Relaxed surfaces of CaMoO4 (I41/a)

Miller indices refer to the conventional cell with roughly a = 5.2 Å, c = 11.4 Å. A slab's termination, or an adsorbate's site, needn't be the most stable one. Unless it was free, the lattice is the bulk crystal's, which may come from another functional.

A (001) slab (4 Ca, 4 Mo and 16 O atoms), relaxed in RPBE:
24
Lattice="5.3648 0 0 0 5.3648 0 0 0 25.8463" pbc="T T F"
O 1.496 0.466 7.504
O 3.869 2.216 7.504
Mo 2.682 1.341 8.473
Ca 0 4.024 8.641
O 3.553 0.037 9.41
O 1.812 2.645 9.41
O 0.807 0.029 10.487
O 4.558 2.654 10.487
Mo 0 1.341 11.421
Ca 2.682 4.024 11.395
O 4.077 0.583 12.397
O 1.287 2.099 12.397
O 4.077 3.266 13.449
O 1.287 4.782 13.449
Mo 0 4.024 14.425
Ca 2.682 1.341 14.451
O 0.807 2.711 15.359
O 4.558 5.336 15.359
O 3.553 2.72 16.437
O 1.812 5.328 16.437
Ca 0 1.341 17.205
Mo 2.682 4.024 17.373
O 1.496 3.149 18.342
O 3.869 4.899 18.342

A (001) slab with CO added as an adsorbate (1 C, 4 Ca, 4 Mo and 17 O atoms), relaxed in RPBE with the first 16 atoms held:
26
Lattice="5.3648 0 0 0 5.3648 0 0 0 25.8463" pbc="T T F"
O 1.496 0.466 6.254
O 3.869 2.216 6.254
Mo 2.682 1.341 7.223
Ca 0 4.024 7.391
O 3.553 0.037 8.16
O 1.812 2.645 8.16
O 0.807 0.029 9.237
O 4.558 2.654 9.237
Ca 2.682 4.024 10.145
Mo 0 1.341 10.171
O 4.077 0.583 11.147
O 1.287 2.099 11.147
O 4.077 3.266 12.199
O 1.287 4.782 12.199
Ca 2.682 1.341 13.201
Mo 0 4.024 13.175
O 0.811 2.722 14.119
O 4.562 5.333 14.116
O 3.549 2.707 15.145
O 1.824 5.342 15.204
Ca 5.359 1.352 15.982
Mo 2.697 4.011 16.096
O 1.534 3.141 17.093
O 3.904 4.833 17.082
C 4.75 1.841 18.846
O 4.567 2.004 19.956

A (001) slab with CO added as an adsorbate (1 C, 4 Ca, 4 Mo and 17 O atoms), relaxed in RPBE with the first 16 atoms held:
26
Lattice="5.3648 0 0 0 5.3648 0 0 0 25.8463" pbc="T T F"
O 1.496 0.466 6.254
O 3.869 2.216 6.254
Mo 2.682 1.341 7.223
Ca 0 4.024 7.391
O 3.553 0.037 8.16
O 1.812 2.645 8.16
O 0.807 0.029 9.237
O 4.558 2.654 9.237
Ca 2.682 4.024 10.145
Mo 0 1.341 10.171
O 4.077 0.583 11.147
O 1.287 2.099 11.147
O 4.077 3.266 12.199
O 1.287 4.782 12.199
Ca 2.682 1.341 13.201
Mo 0 4.024 13.175
O 0.806 2.711 14.11
O 4.557 5.334 14.112
O 3.55 2.714 15.185
O 1.809 5.33 15.175
Ca 0.002 1.341 15.963
Mo 2.675 4.022 16.111
O 1.484 3.155 17.082
O 3.853 4.893 17.092
O 0.691 0.697 19.359
C 0.935 0.231 20.371
